Relaxed structures: amorphous Hf59La20Si11Al10 oxynitride with 45% N

A learned potential made each cell by melting and quenching, and DFT then relaxed it at 0 K.

A cell of the glass, with its volume free (Al4Hf24La8N28O34Si5), relaxed in r2SCAN+rVV10:
103
Lattice="11.1125 0 0 0 11.1125 0 0 0 11.1125" pbc="T T T"
O 6.22 5.907 0.229
O 10.413 1.313 0.298
N 9.517 6.454 0.325
La 3.304 7.863 0.275
N 2.987 5.465 0.566
N 7.332 9.473 0.679
O 1.897 2.446 0.759
Hf 8.07 5.074 0.933
N 5.594 2.37 0.971
Hf 4.856 4.374 1.001
Hf 5.681 0.117 1.18
Hf 10.997 3.009 1.284
N 7.732 0.719 1.721
O 8.892 3.38 1.715
Hf 0.717 9.348 1.657
N 9.82 9 1.77
O 4.592 9.503 1.76
La 6.575 7.697 2.238
N 2.065 10.813 2.204
O 6.463 4.533 2.317
O 0.319 4.94 2.279
Hf 10.336 6.742 2.25
N 1.3 7.531 2.337
Hf 7.077 2.552 2.378
Hf 2.276 5.475 2.431
O 4.223 6.854 2.391
Al 8.477 10.297 2.441
Hf 2.699 1.834 2.616
O 3.458 3.79 2.685
O 8.409 6.192 2.752
Si 3.573 10.25 2.903
N 4.499 0.621 3.044
O 0.672 2.133 3.043
O 7.508 9.327 3.656
Si 4.011 7.436 3.918
N 9.555 11.05 3.886
N 3.428 9.014 4.116
O 6.722 1.876 4.242
N 10.324 7.333 4.325
Hf 0.46 0.591 4.361
O 2.872 6.342 4.428
O 5.498 7.194 4.568
Hf 1.175 7.771 4.639
N 2.491 1.01 4.83
Al 5.001 1.365 4.766
Hf 9.364 9.093 4.83
O 0.686 9.67 4.784
Hf 8.587 1.442 5.075
La 8.844 5.755 5.405
O 4.451 2.913 5.585
N 8.683 3.383 5.678
Hf 6.03 8.954 5.827
N 0.479 4.582 5.918
N 7.896 7.972 5.898
N 5.453 11.056 5.906
N 10.829 1.492 6.047
La 4.813 5.133 6.219
La 2.914 10.15 6.338
Al 10.405 3.317 6.418
La 2.27 2.535 6.589
N 1.251 7.352 6.639
N 4.36 8.297 6.828
O 9.887 9.511 6.751
N 8.135 0.905 6.918
Si 1.262 5.65 6.952
Si 6.554 0.28 7.198
O 2.749 4.899 7.247
O 6.566 4.453 7.598
Hf 7.903 2.949 7.737
N 6.826 9.764 7.721
Hf 10.43 0.059 7.834
Hf 8.537 8.352 7.835
O 8.534 6.213 7.879
O 5.993 1.578 8.115
N 9.791 3.725 8.106
N 1.157 10.189 8.09
O 4.945 6.309 8.444
Si 4.179 7.77 8.413
O 0.68 5.707 8.533
Hf 0.935 8.216 8.533
O 0.284 1.552 8.866
O 3.145 1.989 8.916
O 2.677 7.348 9.045
O 10.198 7.691 9.143
Hf 6.752 5.875 9.21
Hf 9.943 5.499 9.394
O 8.578 1.992 9.542
N 9.293 10.197 9.531
Al 10.249 2.681 9.565
N 7.485 7.768 9.608
N 4.603 8.814 9.683
Hf 6.423 9.505 9.748
La 2.246 4.282 9.824
Hf 4.966 1.913 9.889
O 4.714 3.905 10.118
O 8.066 4.574 10.056
La 1.8 0.443 10.326
O 6.5 0.424 10.332
N 10.955 4.017 10.613
Hf 8.57 0.523 10.858
Hf 9.079 8.498 10.875
O 1.186 9.073 10.861
O 4.048 0.47 11.01

A cell of the glass, with its volume free (Al4Hf23La8N26O33Si4), relaxed in r2SCAN+rVV10:
98
Lattice="11.007 0 0 0 11.007 0 0 0 11.007" pbc="T T T"
O 2.674 9.078 0.131
N 1.658 2.501 0.212
La 9.426 2.282 0.292
N 0.659 6.552 0.266
O 4.863 2.871 0.366
Hf 9.579 6.307 0.363
Al 1.234 10.323 0.407
O 3.228 5.603 0.615
O 5.03 0.121 0.76
N 8.917 8.233 0.989
Hf 6.95 8.959 1.115
N 5.042 8.126 1.199
O 2.401 0.317 1.371
O 5.94 5.167 1.743
Hf 6.261 1.474 1.824
Hf 4.128 4.214 1.806
O 0.544 9.486 1.786
Hf 3.739 9.584 1.84
N 8.751 5.581 2.017
Hf 1.682 5.997 1.96
Hf 9.656 10.324 1.965
N 7.57 3.065 2.119
N 7.468 10.705 2.152
Hf 1.585 2.183 2.302
O 1.074 4.207 2.293
N 10.52 1.205 2.526
Si 7.39 4.716 2.508
N 3.617 2.465 2.766
O 3.362 5.48 3.201
O 0.226 6.794 3.209
O 7.022 8.205 3.203
Hf 8.862 7.352 3.27
N 2.848 8.502 3.429
O 4.498 10.6 3.471
Hf 0.788 8.657 3.624
N 9.688 9.263 3.678
N 6.215 1.428 3.97
La 5.165 6.737 3.999
Hf 6.53 10.316 4.119
Si 10.518 1.768 4.167
N 7.045 4.939 4.196
O 1.005 2.533 4.316
Hf 7.536 2.947 4.471
Hf 4.163 1.59 4.622
N 9.544 3.063 4.672
La 0.207 4.899 4.932
O 2.363 0.357 4.982
Hf 3.483 9.659 5.144
N 9.264 7.069 5.247
O 5.333 8.796 5.186
N 10.302 0.696 5.509
N 0.677 9.059 5.63
O 7.747 10.214 5.644
Hf 9.467 9.108 5.81
O 4.046 2.91 6.148
N 4.744 0.202 6.176
O 1.907 6.209 6.28
Hf 0.894 0.055 6.42
O 5.481 6.233 6.389
O 7.666 2.568 6.479
La 7.798 5.954 6.632
Hf 9.74 2.472 6.91
N 10.128 4.429 7.082
O 2.821 9.334 7.116
Hf 1.243 7.777 7.278
O 8.233 8.315 7.409
La 6.139 9.41 7.376
La 3.844 5.089 7.511
Hf 4.62 1.585 7.718
N 10.925 9.857 8.016
N 0.35 1.537 8.126
Al 7.289 2.162 8.131
O 6.621 0.595 8.298
O 5.879 3.171 8.382
N 10.911 6.825 8.619
O 8.81 2.451 8.829
Al 9.963 5.184 8.751
O 3.146 2.526 8.876
Si 0.174 0.14 9.146
O 1.885 5.001 9.139
N 2.475 7.48 9.081
Hf 3.185 9.559 9.102
O 4.884 8.522 9.226
N 4.39 0.243 9.335
Hf 1.244 3.132 9.395
La 9.264 8.745 9.422
O 5.059 5.729 9.55
N 8.454 5.851 9.688
Si 1.226 6.452 9.675
O 1.763 10.976 9.75
Al 6.161 0.198 10.088
O 10.514 4.086 10.099
O 7.115 9.703 10.226
La 6.608 4.34 10.328
Hf 4.136 7.169 10.555
N 10.444 10.922 10.716
Hf 3.468 1.461 10.815
O 7.145 1.525 10.847

A cell of the glass, with its volume free (Al4Hf25La8N28O34Si4), relaxed in r2SCAN+rVV10:
103
Lattice="11.2572 0 0 0 11.2572 0 0 0 11.2572" pbc="T T T"
Hf 7.636 2.006 0.108
N 5.156 5.733 0.18
N 2.816 7.25 0.185
La 8.273 9.401 0.329
O 1.331 2.804 0.375
Al 2.928 3.552 0.445
N 11.091 8.236 0.512
Hf 10.926 1.629 0.628
O 6.189 8.342 0.665
O 9.101 0.562 0.809
Hf 1.589 9.549 0.918
O 4.225 2.582 1.204
Si 3.713 6.159 1.167
N 8.448 6.643 1.234
N 0.712 0.082 1.432
N 2.899 4.8 1.818
Hf 6.488 6.559 1.809
O 4.248 0.397 2.047
Hf 10.25 7.046 2.02
La 4.712 9.394 2.105
O 7.488 2.201 2.152
O 4.389 6.913 2.494
O 7.87 10.058 2.501
O 2.455 9.224 2.612
Si 4.003 1.892 2.68
N 0.01 5.511 2.747
Hf 8.771 0.59 2.919
N 10.499 2.174 2.859
Hf 1.353 4.025 2.863
O 6.469 4.919 3.024
O 2.422 2.044 3.112
Hf 0.705 0.73 3.426
Al 6.728 3.223 3.376
O 6.719 7.697 3.468
O 10.289 10.849 3.815
N 5.105 2.413 3.871
O 10.101 7.637 3.952
Hf 7.117 9.474 4.404
N 5.254 10.191 4.375
La 4.347 5.335 4.5
N 1.941 4.834 4.611
N 7.678 0.315 4.74
O 7.829 3.267 4.778
Hf 0.352 6.26 4.758
Hf 9.903 2.965 5.008
La 8.063 6.282 4.999
O 1.505 10.834 4.96
Hf 5.562 0.811 5.137
La 3.256 9.349 5.292
N 0.553 2.179 5.386
N 10.282 4.863 5.621
O 1.189 8.025 5.586
La 10.593 9.427 5.635
O 6.35 5.06 5.921
O 3.742 7.035 5.913
N 7.487 8.387 6.067
O 3.8 0.607 6.185
Hf 1.216 3.88 6.392
Al 8.11 0.75 6.463
Hf 1.721 0.883 6.549
O 0.987 5.903 6.84
N 9.152 2.186 6.859
Hf 7.195 3.575 6.933
O 9.791 7.413 6.961
N 6.388 1.345 7.068
O 0.092 11.043 7.202
N 2.667 2.909 7.284
Hf 2.436 7.264 7.386
O 8.634 10.621 7.455
Hf 4.279 1.828 7.949
Hf 10.48 5.747 7.919
N 3.029 9.088 7.923
O 5.419 3.655 8.021
Hf 8.035 8.115 7.984
N 8.625 4.59 8.174
N 0.184 3.852 8.366
N 2.291 0.799 8.566
Hf 10.187 11.138 8.746
Hf 9.69 2.871 8.809
O 6.759 6.793 8.807
O 3.529 6.297 8.894
O 4.709 0.03 9.004
Hf 6.766 0.008 9.002
Al 3.017 10.475 9.089
N 0.889 6.919 9.314
O 8.424 1.144 9.438
Hf 1.584 2.586 9.353
N 7.223 9.388 9.411
O 10.537 9.351 9.475
O 9.593 6.999 9.58
N 11.083 1.431 9.768
Hf 4.773 4.396 9.763
La 5.044 8.063 9.851
N 3.774 2.589 10.04
Si 2.285 6.345 10.119
Si 10.943 7.862 10.112
O 2.495 4.696 10.316
La 7.971 5.369 10.407
O 6.503 3.477 10.51
O 9.251 3.262 10.896
N 6.339 0.427 11.03
N 3.199 10.254 10.974
Hf 4.356 0.798 11.178

A cell of the glass, with its volume free (Al4Hf24La8N28O34Si5), relaxed in r2SCAN+rVV10:
103
Lattice="11.2576 0 0 0 11.2576 0 0 0 11.2576" pbc="T T T"
La 9.034 4.801 0.028
N 7.929 9.929 0.493
La 9.948 11.093 0.713
O 0.448 5.674 0.75
O 3.525 8.71 0.876
N 2.745 0.395 1.044
N 7.151 3.133 0.959
Hf 7.958 7.921 1.101
N 9.922 8.218 1.09
La 1.027 2.966 1.267
O 9.674 2.324 1.494
Hf 5.098 3.637 1.638
Hf 4.651 7.223 1.743
Hf 1.96 9.833 1.658
Hf 6.457 10.666 1.745
O 3.245 2.983 1.834
O 1.17 7.864 1.89
O 8.003 5.985 1.954
Si 8.186 2.548 2.24
N 6.181 8.551 2.25
Al 1.214 6.048 2.413
O 0.073 10.281 2.611
O 3.051 6.103 2.683
N 7.582 0.99 2.795
N 5.53 5.352 2.849
Hf 3.422 1.225 2.887
O 1.005 4.372 2.97
Hf 10.552 8.427 3.043
Si 7.326 5.245 3.32
O 1.559 1.618 3.38
N 5.137 2.536 3.379
N 5.198 11.2 3.409
N 8.069 3.717 3.493
O 8.56 8.595 3.496
O 2.687 10.253 3.528
O 0.037 6.652 3.722
Si 6.221 1.284 3.863
Si 4.188 5.862 3.95
Al 6.792 7.947 3.966
N 4.593 7.502 4.265
Hf 4.399 9.549 4.362
N 7.408 6.326 4.665
La 0.791 11.161 4.916
La 1.228 3.436 5.002
O 10.881 1.768 5.084
O 10.86 8.873 5.121
N 3.648 4.817 5.157
O 6.448 9.219 5.228
N 6.34 1.69 5.515
Hf 4.668 2.982 5.59
La 8.975 2.733 5.667
Hf 11.145 6.69 5.723
N 3.173 1.694 5.801
O 10.697 4.795 5.797
La 8.72 9.516 5.888
O 3.754 9.978 6.174
Al 7.869 6.126 6.399
O 1.696 6.768 6.442
N 8.52 0.388 6.623
O 9.41 7.077 6.846
O 7.651 4.456 6.92
Al 6.777 0.85 7.042
Hf 3.225 5.642 7.066
Hf 3.127 0.326 7.383
La 5.386 8.767 7.351
N 1.148 11.242 7.426
N 4.931 4.014 7.597
O 10.245 2.209 7.824
O 7.098 7 7.776
Si 6.595 3.86 8.038
N 2.026 4.392 8.115
O 5.8 11.036 8.07
O 6.924 2.242 8.194
O 4.236 6.905 8.367
Hf 9.376 0.451 8.477
N 8.555 9.631 8.578
Hf 0.655 2.03 8.83
Hf 9.155 7.671 8.858
N 2.821 1.637 9.04
O 10.991 8.547 9.196
Hf 1.006 10.101 9.188
Hf 3.663 3.443 9.334
N 3.137 10.022 9.355
N 6.954 4.37 9.638
Hf 6.242 6.359 9.654
O 5.72 8.638 9.687
N 11.087 0.461 9.831
Hf 1.093 5.15 9.798
O 10.474 6.192 9.802
Hf 6.999 10.216 9.942
O 8.162 0.812 10.005
O 1.94 7.085 10.065
O 0.014 3.434 10.197
Hf 3.675 8.08 10.152
Hf 6.673 2.258 10.466
N 7.969 7.014 10.485
Hf 3.818 0.518 10.625
N 4.735 2.564 10.831
O 2.535 4.258 10.801
N 5.754 0.131 11.21
N 4.884 6.492 11.166
Hf 0.19 7.642 11.204
O 0.823 9.661 11.244

A cell of the glass, with its volume free (Al4Hf23La9N27O33Si4), relaxed in r2SCAN+rVV10:
100
Lattice="11.1392 0 0 0 11.1392 0 0 0 11.1392" pbc="T T T"
O 7.514 1.226 0.016
O 2.34 6.513 0.042
La 3.641 1.728 0.195
La 7.625 3.755 0.234
N 0.366 4.055 0.324
Al 6.549 6.833 0.459
Al 3.571 9.582 0.487
O 1.986 10.463 0.645
N 9.964 0.374 0.755
O 4.899 10.697 0.849
O 6.544 8.535 0.914
Hf 1.77 5.074 1.441
Hf 1.278 8.27 1.47
Hf 11.002 2.319 1.571
La 9.173 8.714 1.594
O 2.992 3.412 1.693
N 9.161 3.021 1.873
N 6.354 5.66 1.91
N 0.391 6.54 2.018
Hf 8.181 1.143 2.137
Hf 4.935 4.177 2.087
N 3.31 8.858 2.17
N 6.412 2.474 2.415
O 3.565 5.834 2.431
Hf 5.864 9.685 2.534
N 7.84 10.248 2.629
N 0.354 9.608 2.689
Hf 2.084 11.075 2.744
N 3.698 1.132 3.059
O 8.21 7.154 3.098
N 0.91 1.56 3.202
O 1.197 4.347 3.324
Si 6.685 6.604 3.304
Hf 3.659 7.416 3.594
N 5.657 7.94 3.664
Hf 2.504 2.859 3.839
N 9.007 1.287 4.085
Hf 5.422 1.77 4.071
La 8.432 3.637 4.145
N 4.429 3.712 4.128
Hf 0.403 6.056 4.129
O 10.282 7.769 4.339
O 6.246 11.007 4.423
N 1.83 7.577 4.581
Hf 0.487 9.177 4.64
O 2.162 10.478 4.678
Hf 8.454 10.577 4.711
N 9.846 5.274 4.935
N 6.81 5.864 4.882
Hf 8.66 7.014 5.222
O 6.576 2.928 5.598
La 0.003 1.39 5.686
O 3.997 6.428 5.687
N 7.601 8.726 5.735
O 4.312 0.804 5.825
O 2.083 2.845 5.841
Hf 5.34 4.584 5.758
N 10.302 10.271 5.776
N 4.367 9.285 5.938
Si 3.289 10.572 5.873
Hf 5.756 7.739 6.204
N 1.203 5.538 6.312
Al 2.323 7.039 6.28
O 7.964 0.147 6.641
O 9.8 3.133 6.648
Hf 6.017 10.665 6.564
Hf 10.443 5.095 6.905
O 9.457 6.864 7.212
N 2.363 11.121 7.165
N 4.434 3.685 7.482
Hf 2.43 4.234 7.51
O 5.909 6.069 7.467
O 1.861 8.225 7.49
La 9.216 9.34 7.713
La 7.775 2.256 7.767
Hf 3.708 1.449 7.855
O 6.249 9.082 7.903
N 5.72 0.819 8.144
Hf 2.197 9.78 8.684
N 2.157 2.694 8.767
O 0.014 4.75 8.822
O 3.304 5.871 8.85
Hf 5.321 4.889 8.952
O 7.109 4.064 9.101
O 0.447 10.398 9.344
N 9.615 1.986 9.546
O 3.511 0.209 9.563
Hf 0.332 2.923 9.702
O 8.508 10.489 9.701
La 6.045 10.301 9.867
Si 3.529 6.948 10.111
N 3.521 8.641 10.055
Si 8.977 0.735 10.494
O 5.141 6.484 10.473
La 10.507 6.196 10.613
O 8.209 6.434 11.043
Al 0.419 10.978 10.999
O 1.069 1.54 11.127
O 5.103 3.724 11.113
O 11.051 8.45 11.135

A cell of the glass, with its volume free (Al4Hf24La8N28O34Si5), relaxed in r2SCAN+rVV10:
103
Lattice="11.195 0 0 0 11.195 0 0 0 11.195" pbc="T T T"
O 7.205 3.013 0.15
Hf 7.136 9.444 0.127
O 4.408 2.387 0.449
N 11.116 4.535 0.408
N 7.545 0.283 0.451
Hf 8.997 4.185 0.474
O 9.13 9.402 0.478
N 11.067 7.744 0.722
Si 4.213 8.333 0.703
La 2.864 0.014 0.816
Al 2.966 3.508 0.761
N 5.112 9.764 0.968
Si 4.955 5.572 1.154
Hf 9.68 0.336 1.339
N 2.6 8.37 1.332
N 0.447 10.767 1.358
N 1.735 2.388 1.533
N 9.781 2.403 1.455
N 3.311 5.151 1.535
Hf 9.257 7.395 1.588
N 4.927 7.174 1.773
O 7.368 8.326 1.845
La 6.336 1.508 1.861
O 5.905 4.575 2.122
Hf 0.654 8.919 2.137
Hf 0.094 4.125 2.356
N 9.355 5.321 2.492
O 1.016 6.093 2.858
Hf 2.97 6.908 2.89
Hf 5.752 8.935 3.013
O 8.808 0.086 3.2
N 10.13 8.324 3.397
O 5.559 11.078 3.409
Hf 2.104 1.829 3.453
N 2.896 11.096 3.694
O 1.513 3.769 3.946
O 1.657 8.426 3.906
O 7.136 2.387 3.98
Hf 5.93 3.988 3.983
N 4.141 2.335 4.097
Si 9.123 4.916 4.131
O 9.876 3.394 4.159
Si 4.382 0.585 4.306
N 4.242 8.155 4.326
O 7.087 9.036 4.443
Hf 8.84 1.609 4.636
Hf 9.019 9.624 4.612
O 7.541 5.098 4.675
Hf 0.151 7.013 4.652
Hf 2.769 9.532 5.126
O 1.008 1.72 5.158
Hf 2.999 4.172 5.243
N 4.808 5.06 5.194
N 9.893 5.717 5.426
N 2.199 6.061 5.506
N 10.353 11.118 5.497
O 7.924 0.155 5.837
O 4.497 11.158 5.822
Hf 4.324 6.873 5.994
Si 0.584 0.509 6.167
Hf 7.821 6.64 6.316
La 0.015 3.697 6.412
N 0.384 8.016 6.389
N 8.667 8.449 6.392
O 1.874 10.796 6.522
N 9.039 2.549 6.63
O 2.471 3.368 6.972
N 6.001 7.388 6.971
O 3.188 8.448 6.982
La 6.488 9.843 6.992
Hf 9.368 0.499 7.354
Al 10.162 8.49 7.412
O 0.202 1.383 7.546
Hf 1.661 6.914 7.454
La 3.459 1.091 7.844
Hf 8.201 3.716 8.097
O 3.732 5.959 8.068
O 10.368 10.097 8.065
N 7.739 5.759 8.233
O 1.154 5.139 8.314
O 4.75 10.45 8.418
Al 2.885 4.352 8.52
O 7.816 0.112 8.602
O 4.267 3.149 8.655
O 6.771 2.601 8.831
O 10.025 7.577 8.924
Hf 5.761 6.721 9.022
Hf 3.248 9.255 8.986
O 1.625 7.994 9.202
Al 8.526 6.951 9.534
N 9.334 3.298 9.666
N 7.044 8.124 9.712
N 2.335 10.867 9.767
Hf 8.126 1.426 10.101
Hf 5.473 3.397 10.232
La 11.092 9.601 10.169
O 2.452 3.91 10.267
O 4.21 7.947 10.261
O 9.987 0.634 10.371
La 0.321 2.482 10.446
N 5.403 5.354 10.681
La 1.393 6.262 10.966
O 8.669 6.184 11.131
